Relaxed point defects in ZrPbO4 (P21)

Each is one defect in a periodic cell, named by the atoms that it adds and removes. Nearby atoms may have rearranged, and its site needn't be the most stable one. Unless it was free, the lattice is the bulk crystal's, which may come from another functional.

One O vacancy (O63Pb16Zr16), relaxed in r2SCAN:
95
Lattice="-1.3435 0 11.2298 8.4974 0 17.2271 3.3588 10.2971 -28.0745" pbc="T T T"
Pb 6.213 10.256 -19.168
O 4.629 8.949 -18.429
O 2.159 6.652 -16.063
O 4.168 8.987 -15.791
O 6.597 8.758 -14.711
Pb 3.062 7.73 -14.232
O 2.058 6.182 -13.174
O 3.951 8.932 -12.738
O 4.452 6.298 -12.051
O 6.436 9.255 -11.837
Zr 2.788 5.272 -11.319
Zr 5.178 7.953 -10.996
O 1.499 6.627 -10.497
O 3.521 8.925 -10.142
O 8.773 8.94 -10.004
O 3.927 6.314 -9.456
O 5.907 8.815 -9.095
Pb 2.397 7.67 -8.689
Pb 7.627 7.708 -8.508
Pb 10.119 10.252 -7.798
O 1.352 6.219 -7.572
O 6.649 6.179 -7.423
O 8.531 8.973 -7.026
O 3.761 6.336 -6.439
O 5.787 9.211 -6.188
O 11.016 9.208 -6.026
Zr 2.084 5.337 -5.705
Zr 4.5 7.904 -5.277
Zr 9.762 7.884 -5.13
O 6.071 6.61 -4.71
O 2.852 3.808 -4.545
O 8.117 8.937 -4.39
O 3.281 6.44 -3.83
O 8.546 6.403 -3.64
O 10.537 8.814 -3.315
Pb 1.686 2.568 -3.049
Pb 6.948 7.697 -2.89
Pb 4.209 5.147 -2.401
Pb 9.407 10.239 -2.235
O 0.628 1.064 -1.991
O 5.946 6.22 -1.776
O 2.692 3.781 -1.575
O 7.863 8.955 -1.417
O 5.172 4.078 -0.626
O 8.351 6.335 -0.641
O 10.341 9.113 -0.477
Zr 6.682 5.342 0.078
Zr 3.927 2.787 0.215
Zr 9.067 7.878 0.507
O 0.279 1.464 0.829
O 5.405 6.676 0.912
O 2.193 3.619 1.044
O 7.878 6.402 1.979
O 4.567 3.643 2.106
O 9.855 8.826 2.311
Pb 0.977 2.596 2.609
Pb 3.548 5.116 3.256
Pb 8.804 5.134 3.451
O 0.012 1.063 3.654
O 1.975 3.811 4.029
O 7.275 3.798 4.231
O 2.337 1.232 4.943
O 4.454 4.037 5.011
O 7.68 6.334 4.968
Zr 0.742 0.146 5.531
Zr 6.005 5.293 5.685
Zr 3.163 2.745 5.956
O -0.535 1.505 6.369
O 4.729 1.489 6.616
O 6.779 3.751 6.816
O 1.938 1.277 7.526
O 3.96 3.71 7.747
O 9.179 3.708 7.915
Pb 5.642 2.544 8.373
Pb 8.113 5.138 9.051
O 4.512 1.168 9.533
O 6.577 3.815 9.828
O 1.694 1.133 10.61
O 6.982 1.197 10.572
O 9.047 4.056 10.833
Zr -0.028 0.06 11.001
Zr 5.329 0.178 11.323
Zr 7.745 2.746 11.708
O 4.016 1.472 12.21
O 6.074 3.773 12.446
O 6.52 1.26 13.176
O 8.491 3.679 13.547
Pb 4.964 2.575 13.988
Pb 2.107 0.159 14.258
O 3.991 1.134 15.115
O 6.409 1.132 16.25
O 8.403 4.017 16.46
Zr 4.61 0.166 16.876
Zr 7.094 2.72 17.332
O 5.912 1.287 18.852
